Relaxed point defects in Ba4SbCl5 (Pmn21)

Each is one defect in a periodic cell, named by the atoms that it adds and removes. Nearby atoms may have rearranged, and its site needn't be the most stable one. Unless it was free, the lattice is the bulk crystal's, which may come from another functional.

One Cl vacancy (Ba24Cl29Sb6, charge +1), loosely relaxed in r2SCAN:
59
Lattice="0 0 -10.1982 0 -13.9374 0 -14.3091 0 0" pbc="T T T"
Ba -7.154 -0.531 -10.172
Cl -7.157 -8.911 -9.986
Cl -11.915 -8.855 -9.91
Cl -2.398 -8.862 -9.912
Cl -7.156 -5.188 -8.27
Ba -9.524 -10.5 -8.176
Ba -4.786 -10.5 -8.175
Ba -0.004 -10.502 -8.203
Cl -11.986 -5.208 -8.173
Cl -2.325 -5.209 -8.175
Cl 0.001 -13.846 -8.111
Cl -9.577 -0.038 -8.101
Cl -4.735 -0.038 -8.1
Ba -9.535 -3.338 -7.595
Ba -4.774 -3.339 -7.595
Cl -9.45 -7.545 -7.465
Cl -4.86 -7.545 -7.466
Ba -0.001 -3.153 -7.538
Cl -0.003 -7.605 -7.346
Cl -7.153 -1.873 -6.025
Cl -11.901 -1.865 -5.906
Cl -2.408 -1.863 -5.908
Sb -7.157 -10.996 -5.819
Sb -11.938 -10.809 -5.763
Sb -2.367 -10.816 -5.763
Ba -11.824 -7.283 -5.582
Ba -2.491 -7.283 -5.576
Ba -7.154 -7.387 -5.334
Ba -9.555 -13.387 -5.087
Ba -4.752 -13.387 -5.09
Ba 0.001 -13.27 -5.029
Cl -0.004 -4.96 -4.955
Cl -9.566 -4.989 -4.866
Cl -4.748 -4.987 -4.867
Ba -11.967 -3.501 -3.109
Ba -2.347 -3.499 -3.111
Ba -7.155 -3.3 -3.138
Cl -7.153 -13.871 -2.997
Cl -11.915 -13.704 -2.987
Cl -2.394 -13.707 -2.986
Cl -9.428 -8.551 -3.048
Cl -4.875 -8.553 -3.048
Ba -7.151 -10.591 -2.458
Ba -11.773 -10.466 -2.419
Ba -2.533 -10.473 -2.42
Cl -12.209 -6.581 -2.415
Cl -2.103 -6.575 -2.408
Cl -7.153 -6.182 -2.277
Cl -14.305 -11.713 -0.995
Cl -9.51 -11.992 -0.844
Cl -4.795 -11.994 -0.843
Sb -9.574 -2.933 -0.776
Sb -4.738 -2.933 -0.779
Sb -14.307 -2.861 -0.749
Ba -9.554 -6.521 -0.38
Ba -4.75 -6.52 -0.38
Ba 0 -6.344 -0.063
Ba -11.903 -0.484 -0.042
Ba -2.41 -0.486 -0.038

One Cl vacancy (Ba24Cl29Sb6, charge -1), relaxed in r2SCAN:
59
Lattice="0 0 -10.1982 0 -13.9374 0 -14.3091 0 0" pbc="T T T"
Ba -7.155 -0.503 -10.181
Ba -11.992 -0.456 -10.144
Ba -2.313 -0.458 -10.134
Cl -7.155 -8.915 -9.944
Cl -11.884 -8.842 -9.938
Cl -2.436 -8.84 -9.942
Ba -9.574 -10.555 -8.201
Ba 0 -10.634 -8.249
Ba -4.741 -10.548 -8.196
Cl -11.931 -5.298 -8.131
Cl -7.155 -5.308 -8.133
Cl -2.374 -5.294 -8.128
Cl -9.532 -0.065 -8.092
Cl -4.78 -0.069 -8.09
Cl -14.301 -0.104 -7.964
Ba -9.54 -3.376 -7.556
Ba -4.765 -3.377 -7.553
Ba -14.305 -3.358 -7.535
Cl -0.002 -7.686 -7.358
Cl -9.544 -7.642 -7.339
Cl -4.765 -7.638 -7.335
Cl -11.891 -1.937 -5.965
Cl -7.155 -1.933 -5.974
Cl -2.404 -1.934 -5.967
Sb -11.927 -11.018 -5.79
Sb -7.15 -10.996 -5.839
Sb -2.38 -11.015 -5.79
Ba -11.94 -7.438 -5.353
Ba -7.155 -7.4 -5.365
Ba -2.37 -7.437 -5.347
Ba -9.538 -13.418 -5.092
Ba -4.775 -13.418 -5.089
Ba -0.006 -13.407 -4.916
Cl -9.532 -5.01 -4.839
Cl -4.782 -5.005 -4.834
Cl 0 -5.005 -4.842
Cl -0.005 -8.607 -3.075
Ba -11.91 -3.363 -3.074
Ba -7.156 -3.374 -3.082
Ba -2.401 -3.355 -3.075
Cl -7.157 -13.893 -3.004
Cl -9.548 -8.641 -3.046
Cl -4.757 -8.635 -3.046
Cl -11.805 -0.028 -2.984
Cl -2.509 -0.029 -2.978
Ba -7.153 -10.547 -2.475
Ba -11.996 -10.619 -2.368
Ba -2.316 -10.626 -2.365
Cl -11.926 -6.283 -2.258
Cl -7.156 -6.295 -2.254
Cl -2.384 -6.275 -2.256
Cl -9.474 -12.013 -0.878
Cl -4.834 -12.012 -0.869
Sb -4.778 -2.95 -0.696
Sb -0.001 -2.96 -0.703
Sb -9.533 -2.95 -0.693
Ba -9.544 -6.533 -0.276
Ba -4.766 -6.532 -0.279
Ba -0.001 -6.539 -0.267

One Sb vacancy (Ba24Cl30Sb5, charge +3), loosely relaxed in r2SCAN:
59
Lattice="0 0 -10.1982 0 -13.9374 0 -14.3091 0 0" pbc="T T T"
Ba -11.663 -0.29 -9.98
Ba -2.644 -0.288 -9.98
Cl -12.004 -8.964 -9.947
Cl -2.305 -8.966 -9.945
Cl -7.155 -8.84 -9.828
Cl -12.095 -5.08 -8.823
Cl -2.216 -5.086 -8.817
Cl -14.307 -1.024 -8.519
Cl -7.156 -5.346 -8.325
Ba -9.538 -10.445 -8.159
Ba -4.772 -10.447 -8.159
Ba -14.307 -10.212 -8.026
Cl -9.332 -0.051 -7.992
Cl -4.976 -0.045 -7.993
Ba -9.502 -3.424 -7.613
Ba -4.806 -3.425 -7.615
Cl -4.525 -7.45 -7.405
Cl -9.789 -7.448 -7.406
Ba 0 -3.828 -7.256
Cl -14.306 -7.222 -6.991
Cl -11.865 -1.98 -6.11
Cl -2.444 -1.978 -6.111
Cl -7.153 -2.038 -5.885
Sb -11.947 -11.117 -5.812
Sb -2.361 -11.115 -5.813
Sb -7.151 -10.802 -5.768
Ba -7.157 -7.281 -5.675
Ba -14.307 -13.629 -5.411
Ba -11.826 -7.627 -5.063
Ba -2.482 -7.625 -5.066
Ba -9.472 -13.382 -5.013
Ba -4.833 -13.383 -5.014
Cl -9.577 -5.006 -4.854
Cl -4.728 -5.009 -4.854
Cl 0.001 -4.512 -4.364
Ba -11.659 -3.283 -3.261
Ba -2.649 -3.282 -3.26
Ba -7.151 -3.476 -3.076
Cl -7.151 -13.687 -2.966
Cl 0.001 -8.707 -2.986
Cl -12.271 -0.137 -2.876
Cl -2.031 -0.138 -2.876
Cl -9.807 -8.725 -2.81
Cl -4.498 -8.724 -2.81
Ba -12.056 -10.819 -2.381
Ba -2.248 -10.819 -2.382
Ba -7.152 -10.367 -2.407
Cl -7.154 -6.478 -2.423
Cl -12.061 -6.094 -2.222
Cl -2.246 -6.093 -2.222
Cl -9.571 -12.001 -0.818
Cl -4.732 -11.999 -0.818
Sb -9.577 -2.845 -0.76
Sb -4.727 -2.847 -0.761
Cl -14.307 -12.075 -0.451
Ba -9.583 -6.546 -0.367
Ba -4.725 -6.545 -0.368
Ba 0.001 -6.842 -0.26
Ba -7.153 -0.418 -0.025

One Sb vacancy (Ba24Cl30Sb5, charge +1), relaxed in r2SCAN:
59
Lattice="0 0 -10.1982 0 -13.9374 0 -14.3091 0 0" pbc="T T T"
Ba -7.154 -0.507 -10.149
Ba -11.855 -0.416 -10.145
Ba -2.456 -0.41 -10.141
Cl -11.942 -8.955 -9.947
Cl -2.368 -8.952 -9.943
Cl -7.158 -8.908 -9.929
Cl -11.983 -5.286 -8.298
Cl -2.334 -5.297 -8.26
Ba -14.307 -10.565 -8.152
Ba -9.527 -10.518 -8.162
Ba -4.784 -10.522 -8.163
Cl -7.156 -5.294 -8.171
Cl 0.001 -0.242 -8.159
Cl -9.507 -0.072 -8.06
Cl -4.805 -0.068 -8.056
Ba -0.004 -3.402 -7.618
Ba -9.547 -3.403 -7.546
Ba -4.766 -3.4 -7.537
Cl -14.302 -7.654 -7.288
Cl -9.583 -7.585 -7.347
Cl -4.741 -7.59 -7.348
Cl -11.944 -1.956 -5.984
Cl -2.365 -1.952 -5.977
Cl -7.159 -1.954 -5.941
Sb -11.924 -11.048 -5.825
Sb -7.156 -10.961 -5.784
Sb -2.378 -11.045 -5.825
Ba -7.16 -7.385 -5.395
Ba -11.92 -7.43 -5.3
Ba -2.393 -7.42 -5.316
Ba 0.001 -13.475 -5.116
Ba -9.517 -13.428 -5.052
Ba -4.785 -13.422 -5.05
Cl -14.306 -4.957 -4.866
Cl -9.607 -4.978 -4.801
Cl -4.7 -4.979 -4.795
Ba -7.149 -3.368 -3.056
Ba -11.976 -3.322 -3.061
Ba -2.326 -3.324 -3.053
Cl -11.95 -13.913 -2.975
Cl -7.148 -13.856 -2.954
Cl -2.351 -13.912 -2.972
Cl -14.3 -8.66 -3.022
Cl -9.595 -8.619 -3.023
Cl -4.712 -8.621 -3.018
Ba -11.931 -10.612 -2.468
Ba -2.366 -10.602 -2.469
Ba -7.151 -10.522 -2.442
Cl -7.153 -6.298 -2.27
Cl -12.004 -6.221 -2.202
Cl -2.303 -6.227 -2.206
Cl -14.305 -12.036 -0.826
Cl -9.547 -12.023 -0.843
Cl -4.747 -12.023 -0.845
Sb -9.595 -2.912 -0.707
Sb -4.704 -2.912 -0.7
Ba -9.562 -6.523 -0.303
Ba -4.745 -6.529 -0.301
Ba -14.307 -6.717 -0.208

One Sb vacancy (Ba24Cl30Sb5, charge +2, atomic moments summing to 0.2 μB), loosely relaxed in r2SCAN:
59
Lattice="0 0 -10.1982 0 -13.9374 0 -14.3091 0 0" pbc="T T T"
Ba -7.153 -0.47 -10.178
Ba -11.745 -0.34 -10.079
Ba -2.559 -0.335 -10.081
Cl -11.971 -8.975 -9.951
Cl -2.338 -8.973 -9.946
Cl -7.16 -8.862 -9.865
Cl -12.033 -5.187 -8.599
Cl -2.286 -5.213 -8.563
Cl 0.001 -0.522 -8.267
Ba -9.536 -10.47 -8.151
Ba -4.776 -10.472 -8.152
Cl -7.158 -5.325 -8.217
Ba -14.305 -10.412 -8.117
Cl -9.436 -0.074 -8.022
Cl -4.871 -0.069 -8.022
Ba -9.535 -3.425 -7.566
Ba -4.779 -3.425 -7.563
Ba -0.006 -3.546 -7.497
Cl -9.703 -7.505 -7.355
Cl -4.622 -7.511 -7.355
Cl -14.294 -7.491 -7.186
Cl -11.925 -1.995 -6.019
Cl -2.391 -1.987 -6.017
Cl -7.155 -2.002 -5.918
Sb -11.936 -11.057 -5.819
Sb -2.368 -11.054 -5.823
Sb -7.156 -10.878 -5.768
Ba -7.16 -7.325 -5.532
Ba -14.307 -13.52 -5.252
Ba -11.91 -7.515 -5.158
Ba -2.397 -7.504 -5.178
Ba -9.503 -13.416 -5.025
Ba -4.797 -13.41 -5.027
Cl -9.639 -4.975 -4.797
Cl -4.663 -4.977 -4.798
Cl -14.307 -4.87 -4.74
Ba -7.149 -3.418 -3.073
Ba -11.905 -3.314 -3.125
Ba -2.398 -3.314 -3.123
Cl -7.148 -13.78 -2.956
Cl -14.303 -8.692 -3.009
Cl -9.714 -8.654 -2.933
Cl -4.593 -8.649 -2.94
Cl -12.08 -0.038 -2.943
Cl -2.227 -0.035 -2.946
Ba -11.986 -10.717 -2.429
Ba -2.317 -10.705 -2.433
Ba -7.149 -10.432 -2.418
Cl -7.154 -6.386 -2.357
Cl -12.057 -6.169 -2.189
Cl -2.247 -6.172 -2.192
Cl -9.557 -12.005 -0.822
Cl -4.742 -12.001 -0.827
Sb -9.606 -2.898 -0.751
Cl 0 -12.068 -0.682
Sb -4.694 -2.898 -0.744
Ba -9.574 -6.539 -0.34
Ba -4.731 -6.543 -0.341
Ba 0.001 -6.801 -0.198

One Ba vacancy (Ba23Cl30Sb6, charge -2), loosely relaxed in r2SCAN:
59
Lattice="0 0 -10.1982 0 -13.9374 0 -14.3091 0 0" pbc="T T T"
Ba -11.965 -0.51 -10.125
Ba -2.348 -0.512 -10.126
Ba 0 -5.785 -10.042
Cl -11.756 -9.071 -9.896
Cl -2.56 -9.075 -9.899
Cl -7.161 -8.944 -9.913
Ba -9.522 -10.626 -8.16
Ba -4.792 -10.626 -8.161
Ba -0.002 -10.545 -8.224
Cl -11.755 -5.379 -8.193
Cl -2.556 -5.381 -8.196
Cl -0.004 -13.803 -8.129
Cl -7.155 -5.279 -8.134
Cl -9.463 -0.063 -8.077
Cl -4.848 -0.062 -8.077
Ba -9.587 -3.346 -7.551
Ba -4.722 -3.347 -7.551
Cl -0.002 -7.64 -7.413
Cl -9.486 -7.725 -7.298
Cl -4.827 -7.726 -7.298
Cl -7.154 -1.98 -5.947
Cl -11.744 -1.836 -5.856
Cl -2.566 -1.834 -5.855
Sb -11.922 -11.028 -5.845
Sb -7.159 -11.014 -5.761
Sb -2.39 -11.032 -5.843
Ba -11.98 -7.4 -5.408
Ba -2.333 -7.401 -5.407
Ba -7.155 -7.436 -5.315
Ba -0.001 -13.601 -5.085
Ba -9.575 -13.458 -5.031
Ba -4.737 -13.457 -5.032
Cl -9.532 -5.071 -4.842
Cl -4.781 -5.07 -4.84
Cl -0.001 -5.097 -4.85
Cl -0.001 -8.704 -3.368
Ba -11.947 -3.506 -3.195
Ba -2.365 -3.507 -3.194
Cl -9.548 -8.595 -3.068
Cl -4.763 -8.597 -3.069
Ba -7.157 -3.427 -3.076
Cl -7.156 -13.914 -3.001
Cl -11.89 -13.698 -2.917
Cl -2.422 -13.699 -2.917
Ba -11.94 -10.527 -2.485
Ba -2.37 -10.529 -2.486
Ba -7.156 -10.555 -2.431
Cl -7.155 -6.324 -2.179
Cl -12.081 -6.363 -2.075
Cl -2.23 -6.363 -2.073
Sb -0.005 -2.643 -1.054
Cl -9.483 -12.008 -0.87
Cl -4.828 -12.01 -0.87
Cl 0 -11.888 -0.909
Sb -4.736 -2.976 -0.753
Sb -9.572 -2.978 -0.748
Ba -9.59 -6.565 -0.21
Ba -4.721 -6.567 -0.209
Ba -7.156 -0.542 -0.017

One interstitial Cl atom (Ba24Cl31Sb6, charge -1), relaxed in r2SCAN:
61
Lattice="0 0 -10.1982 0 -13.9374 0 -14.3091 0 0" pbc="T T T"
Ba -11.942 -0.473 -10.183
Ba -7.131 -0.475 -10.182
Ba -2.384 -0.801 -10.01
Cl -11.865 -8.844 -9.914
Cl -7.215 -8.839 -9.914
Cl -2.391 -8.545 -9.88
Cl -2.389 -11.847 -9.501
Ba -9.536 -10.551 -8.209
Ba -4.726 -10.505 -8.146
Ba -0.041 -10.516 -8.147
Cl -11.896 -5.296 -8.122
Cl -7.186 -5.294 -8.122
Cl -9.536 -0.01 -8.121
Cl -2.376 -5.185 -7.988
Cl -4.837 -0.153 -7.978
Cl -14.234 -0.147 -7.979
Ba -9.538 -3.337 -7.565
Ba -14.255 -3.362 -7.49
Ba -4.815 -3.369 -7.492
Cl -9.539 -7.638 -7.347
Cl -4.754 -7.576 -7.311
Cl -0.017 -7.588 -7.309
Cl -11.851 -1.939 -5.96
Cl -7.22 -1.942 -5.964
Cl -2.377 -1.882 -5.92
Sb -11.912 -10.975 -5.826
Sb -7.163 -10.971 -5.824
Sb -2.383 -10.91 -5.58
Ba -11.912 -7.36 -5.399
Ba -7.167 -7.358 -5.4
Ba -2.385 -7.42 -5.266
Ba -9.537 -13.425 -5.094
Ba -4.744 -13.354 -4.98
Ba -0.025 -13.353 -4.976
Cl -9.542 -4.988 -4.861
Cl -14.261 -4.977 -4.792
Cl -4.811 -4.98 -4.789
Cl -9.542 -8.497 -3.235
Ba -11.893 -3.37 -3.088
Ba -7.185 -3.37 -3.089
Ba -2.384 -3.335 -3.068
Cl -11.861 -0.037 -3.028
Cl -7.215 -0.042 -3.029
Cl -4.733 -8.622 -2.923
Cl -0.041 -8.628 -2.914
Cl -2.388 -13.889 -2.803
Ba -11.846 -10.421 -2.493
Ba -7.232 -10.415 -2.493
Cl -11.906 -6.303 -2.265
Cl -7.181 -6.303 -2.27
Cl -2.382 -6.213 -2.269
Ba -2.386 -10.602 -2.136
Cl -13.862 -11.983 -0.9
Cl -9.535 -11.954 -0.924
Cl -5.222 -11.977 -0.895
Sb -14.241 -3.025 -0.692
Sb -4.832 -3.028 -0.694
Sb -9.54 -2.94 -0.702
Ba -14.293 -6.52 -0.275
Ba -4.79 -6.52 -0.286
Ba -9.542 -6.48 -0.244

One interstitial Sb atom (Ba24Cl30Sb7, charge +1), relaxed in r2SCAN:
61
Lattice="0 0 -10.1982 0 -13.9374 0 -14.3091 0 0" pbc="T T T"
Ba -11.923 -0.528 -10.162
Cl -11.925 -8.945 -9.956
Cl -7.597 -8.989 -9.866
Cl -1.944 -8.979 -9.864
Ba -4.77 -10.41 -8.561
Ba -9.673 -10.565 -8.251
Ba -14.176 -10.558 -8.248
Cl -11.923 -5.231 -8.201
Cl -7.154 -5.209 -8.195
Cl -2.383 -5.209 -8.191
Cl -9.494 -0.021 -8.059
Cl -0.042 -0.022 -8.063
Cl -4.771 -0.046 -8.011
Cl -4.772 -7.549 -7.615
Ba -14.291 -3.343 -7.591
Ba -9.553 -3.342 -7.591
Ba -4.768 -3.228 -7.581
Cl -14.212 -7.621 -7.372
Cl -9.633 -7.625 -7.376
Sb -7.147 -10.932 -5.98
Sb -2.393 -10.933 -5.982
Cl -11.921 -1.878 -5.986
Cl -7.172 -1.901 -5.921
Cl -2.364 -1.899 -5.924
Sb -11.921 -11.057 -5.786
Ba -7.17 -7.267 -5.586
Ba -2.37 -7.267 -5.591
Ba -11.921 -7.403 -5.331
Ba -14.268 -13.524 -5.032
Ba -9.58 -13.527 -5.027
Ba -4.767 -13.517 -4.971
Cl -4.774 -4.996 -4.96
Cl -9.531 -4.987 -4.875
Cl -0.008 -4.986 -4.875
Sb -4.77 -10.014 -4.764
Cl -14.274 -8.654 -3.156
Cl -9.568 -8.656 -3.158
Ba -7.169 -3.456 -3.115
Ba -2.371 -3.454 -3.118
Ba -11.926 -3.384 -3.107
Cl -11.928 -13.93 -2.983
Cl -7.215 -13.743 -3.008
Cl -2.32 -13.741 -3.008
Ba -11.923 -10.57 -2.455
Ba -7.192 -10.529 -2.35
Ba -2.345 -10.526 -2.35
Cl -7.05 -6.436 -2.369
Cl -2.486 -6.436 -2.379
Cl -11.92 -6.298 -2.273
Cl -4.768 -9.01 -1.299
Cl -14.237 -12.057 -0.871
Cl -9.608 -12.062 -0.876
Cl -4.768 -12.309 -0.847
Sb -9.521 -2.93 -0.755
Sb -0.018 -2.932 -0.755
Sb -4.769 -2.812 -0.81
Ba -9.533 -6.53 -0.333
Ba 0 -6.532 -0.339
Ba -4.763 -6.212 -0.228
Ba -7.153 -0.476 -0.002
Ba -2.384 -0.477 -0.002

One interstitial Sb atom (Ba24Cl30Sb7, charge +3), loosely relaxed in r2SCAN:
61
Lattice="0 0 -10.1982 0 -13.9374 0 -14.3091 0 0" pbc="T T T"
Cl -11.873 -8.908 -9.98
Cl -7.143 -8.944 -9.994
Cl -2.433 -8.919 -9.993
Ba -7.153 -0.369 -10.047
Ba -11.875 -0.096 -10.015
Ba -2.422 -0.091 -9.984
Cl -7.138 -4.983 -8.71
Ba -14.299 -10.465 -8.247
Ba -9.463 -10.45 -8.197
Ba -4.835 -10.449 -8.186
Cl -14.293 -0.079 -8.107
Cl -9.465 -0.106 -8.05
Cl -4.846 -0.089 -8.04
Cl -14.307 -7.514 -7.586
Ba -9.501 -3.321 -7.538
Ba -4.782 -3.302 -7.532
Cl -9.38 -7.505 -7.4
Cl -4.907 -7.511 -7.382
Ba 0.001 -3.298 -7.391
Cl -11.857 -5.104 -7.277
Cl -2.451 -5.12 -7.288
Cl -2.414 -1.697 -5.955
Sb -2.394 -11.052 -5.92
Sb -11.897 -11.039 -5.921
Cl -7.153 -1.876 -5.906
Cl -11.88 -1.711 -5.944
Sb -7.15 -11.07 -5.803
Ba -11.926 -7.575 -5.514
Ba -2.368 -7.569 -5.485
Ba -7.14 -7.484 -5.198
Ba -14.296 -13.411 -5.06
Ba -9.563 -13.473 -5.022
Ba -4.744 -13.475 -5.01
Cl -9.194 -4.927 -4.846
Cl -5.096 -4.888 -4.841
Cl -0.015 -5.021 -4.657
Ba -11.765 -3.692 -3.575
Ba -2.538 -3.628 -3.541
Cl -0.021 -8.748 -3.21
Cl -9.387 -8.726 -3.056
Cl -4.895 -8.734 -3.059
Ba -7.167 -3.337 -3.077
Cl -11.97 -13.78 -2.888
Cl -2.322 -13.831 -2.878
Cl -7.16 -0.067 -2.868
Ba -2.44 -10.577 -2.516
Ba -11.867 -10.545 -2.511
Cl -11.802 -6.545 -2.506
Cl -2.528 -6.489 -2.494
Ba -7.148 -10.692 -2.439
Cl -7.141 -6.204 -2.185
Cl -0.001 -11.909 -0.86
Cl -9.475 -12.028 -0.791
Cl -4.822 -12.041 -0.79
Sb -9.878 -2.98 -0.804
Sb -4.479 -2.927 -0.794
Ba -0.012 -6.705 -0.664
Ba -9.521 -6.655 -0.337
Ba -4.781 -6.645 -0.315
Sb -12.693 -3.411 -0.298
Sb -1.709 -3.385 -0.231

One interstitial Sb atom (Ba24Cl30Sb7, charge -1), relaxed in r2SCAN:
61
Lattice="0 0 -10.1982 0 -13.9374 0 -14.3091 0 0" pbc="T T T"
Cl -11.816 -8.908 -9.998
Cl -7.272 -8.911 -9.999
Ba -2.385 -0.612 -10.029
Cl -2.384 -8.67 -9.892
Ba -14.238 -10.254 -8.253
Ba -4.847 -10.249 -8.257
Cl -11.763 -5.307 -8.268
Cl -7.316 -5.308 -8.26
Cl -2.383 -5.242 -8.285
Ba -9.54 -10.605 -8.244
Cl -5.167 -0.552 -8.064
Cl -13.916 -0.546 -8.068
Cl -9.535 -0.025 -8.135
Ba -14.199 -3.518 -7.585
Ba -4.876 -3.521 -7.582
Ba -9.538 -3.289 -7.594
Sb -2.394 -12.346 -7.506
Cl -14.236 -7.357 -7.405
Cl -4.84 -7.355 -7.405
Cl -9.542 -7.718 -7.344
Cl -2.379 -2.163 -6.05
Sb -11.928 -10.957 -5.872
Sb -7.149 -10.956 -5.873
Cl -11.791 -2.005 -5.882
Cl -7.284 -2.008 -5.878
Sb -2.378 -10.458 -5.492
Ba -2.382 -7.071 -5.492
Ba -11.869 -7.408 -5.356
Ba -7.212 -7.407 -5.359
Ba -4.71 -13.363 -5.237
Ba -0.064 -13.361 -5.241
Ba -9.541 -13.443 -5.103
Cl -9.542 -5.052 -4.912
Cl -14.227 -5.009 -4.806
Cl -4.85 -5.011 -4.804
Cl -9.542 -8.674 -3.174
Cl -11.977 -13.848 -3.089
Cl -7.107 -13.847 -3.088
Ba -11.902 -3.405 -3.112
Ba -7.182 -3.409 -3.109
Ba -2.384 -3.288 -3.118
Cl -2.384 -13.813 -2.974
Cl -4.768 -8.686 -2.808
Cl -0.003 -8.683 -2.811
Ba -11.93 -10.593 -2.503
Ba -7.152 -10.594 -2.503
Cl -2.385 -6.236 -2.394
Cl -11.86 -6.322 -2.296
Cl -7.219 -6.325 -2.296
Ba -2.385 -10.641 -2.138
Cl -9.541 -12.038 -0.954
Cl -14.151 -12.03 -0.758
Cl -4.93 -12.032 -0.762
Sb -14.298 -2.988 -0.783
Sb -4.778 -2.993 -0.782
Sb -9.542 -2.933 -0.766
Ba -4.767 -6.481 -0.416
Ba 0 -6.479 -0.416
Ba -9.54 -6.507 -0.232
Ba -11.894 -0.509 -0.097
Ba -7.182 -0.513 -0.098

One interstitial Sb atom (Ba24Cl30Sb7, charge -3), loosely relaxed in r2SCAN:
61
Lattice="0 0 -10.1982 0 -13.9374 0 -14.3091 0 0" pbc="T T T"
Cl -11.921 -8.981 -9.96
Cl -7.292 -8.931 -10.047
Cl -2.526 -8.892 -10.029
Ba -2.445 -0.681 -9.711
Cl -7.32 -5.483 -8.501
Cl -5.181 -13.494 -8.275
Ba -9.61 -10.623 -8.269
Ba -0.052 -10.552 -8.257
Ba -4.922 -10.411 -8.286
Cl -2.325 -5.482 -8.308
Cl -9.535 -13.906 -8.228
Cl -11.83 -5.386 -8.206
Cl -13.996 -13.75 -8.115
Ba -9.444 -3.433 -7.729
Ba -4.826 -3.781 -7.559
Cl -14.28 -7.678 -7.459
Cl -9.528 -7.737 -7.404
Cl -4.883 -7.477 -7.426
Ba -14.265 -3.366 -7.249
Sb -2.705 -1.719 -6.352
Cl -7.194 -2.001 -6.127
Cl -11.415 -2.021 -6.005
Sb -11.967 -10.894 -5.876
Sb -7.27 -10.913 -5.872
Sb -2.536 -10.776 -5.9
Ba -11.895 -7.445 -5.473
Ba -2.402 -7.327 -5.457
Ba -7.223 -7.451 -5.351
Ba -9.649 -13.44 -5.171
Ba -4.809 -13.424 -5.189
Ba -0.296 -13.268 -5.105
Cl -14.216 -5.43 -4.852
Cl -9.508 -5.104 -4.942
Cl -4.959 -5.203 -4.758
Cl -14.134 -2.132 -4.304
Ba -7.143 -3.365 -3.212
Cl -7.244 -13.912 -3.141
Cl -9.605 -8.624 -3.136
Cl -4.882 -8.592 -3.068
Ba -11.934 -3.564 -3.091
Ba -2.395 -3.17 -3.121
Cl -11.959 -13.67 -3.041
Cl -0.144 -8.68 -3.003
Cl -2.538 -13.705 -2.76
Ba -7.267 -10.569 -2.558
Ba -2.524 -10.581 -2.487
Ba -12.022 -10.53 -2.509
Cl -2.43 -6.186 -2.354
Cl -7.288 -6.276 -2.277
Cl -11.989 -6.453 -2.247
Cl -9.584 -11.969 -0.985
Cl -4.979 -11.854 -1.001
Cl -0.064 -11.911 -0.922
Sb -9.541 -2.954 -0.852
Sb -4.862 -2.952 -0.733
Sb -14.282 -3.023 -0.526
Ba -4.826 -6.5 -0.44
Ba -9.626 -6.579 -0.283
Ba -0.111 -6.459 -0.271
Ba -11.965 -0.56 -0.113
Ba -7.183 -0.497 -0.131

One interstitial Sb atom (Ba24Cl30Sb7, charge -2, atomic moments summing to 0.4 μB), loosely relaxed in r2SCAN:
61
Lattice="0 0 -10.1982 0 -13.9374 0 -14.3091 0 0" pbc="T T T"
Cl -7.283 -8.927 -10.051
Cl -11.931 -8.984 -9.966
Cl -2.523 -8.901 -10.023
Ba -2.439 -0.627 -9.72
Cl -7.32 -5.481 -8.524
Cl -5.13 -13.522 -8.259
Ba -9.604 -10.607 -8.272
Ba -4.925 -10.403 -8.286
Cl -2.297 -5.459 -8.307
Cl -9.538 -13.901 -8.225
Ba -0.052 -10.554 -8.25
Cl -11.839 -5.376 -8.225
Cl -14.018 -13.769 -8.108
Ba -9.44 -3.445 -7.711
Ba -4.836 -3.833 -7.558
Cl -14.282 -7.681 -7.45
Cl -9.524 -7.723 -7.402
Cl -4.865 -7.457 -7.424
Ba -14.246 -3.406 -7.257
Sb -2.707 -1.69 -6.347
Cl -7.174 -2.003 -6.134
Cl -11.431 -2.015 -6.02
Sb -11.981 -10.92 -5.875
Sb -7.26 -10.918 -5.873
Sb -2.547 -10.806 -5.903
Ba -11.891 -7.457 -5.474
Ba -2.395 -7.351 -5.44
Ba -7.216 -7.455 -5.348
Ba -9.657 -13.43 -5.171
Ba -4.844 -13.386 -5.174
Ba -0.269 -13.236 -5.096
Cl -9.5 -5.085 -4.934
Cl -14.218 -5.427 -4.844
Cl -4.945 -5.179 -4.734
Cl -14.176 -2.138 -4.348
Ba -11.932 -3.555 -3.155
Ba -7.155 -3.362 -3.232
Cl -7.255 -13.924 -3.129
Cl -9.602 -8.621 -3.138
Cl -4.875 -8.591 -3.069
Ba -2.396 -3.172 -3.124
Cl -11.972 -13.693 -3.048
Cl -0.151 -8.687 -3.006
Cl -2.536 -13.736 -2.761
Ba -7.268 -10.565 -2.557
Ba -2.526 -10.594 -2.486
Ba -12.02 -10.528 -2.521
Cl -11.99 -6.433 -2.251
Cl -7.293 -6.26 -2.279
Cl -2.422 -6.17 -2.332
Cl -9.591 -11.977 -0.984
Cl -4.981 -11.87 -0.986
Cl -0.059 -11.929 -0.914
Sb -9.572 -2.959 -0.845
Sb -4.882 -2.947 -0.711
Sb -14.25 -3.028 -0.542
Ba -4.833 -6.527 -0.449
Ba -9.63 -6.604 -0.285
Ba -0.098 -6.519 -0.27
Ba -11.956 -0.475 -0.099
Ba -7.196 -0.446 -0.106
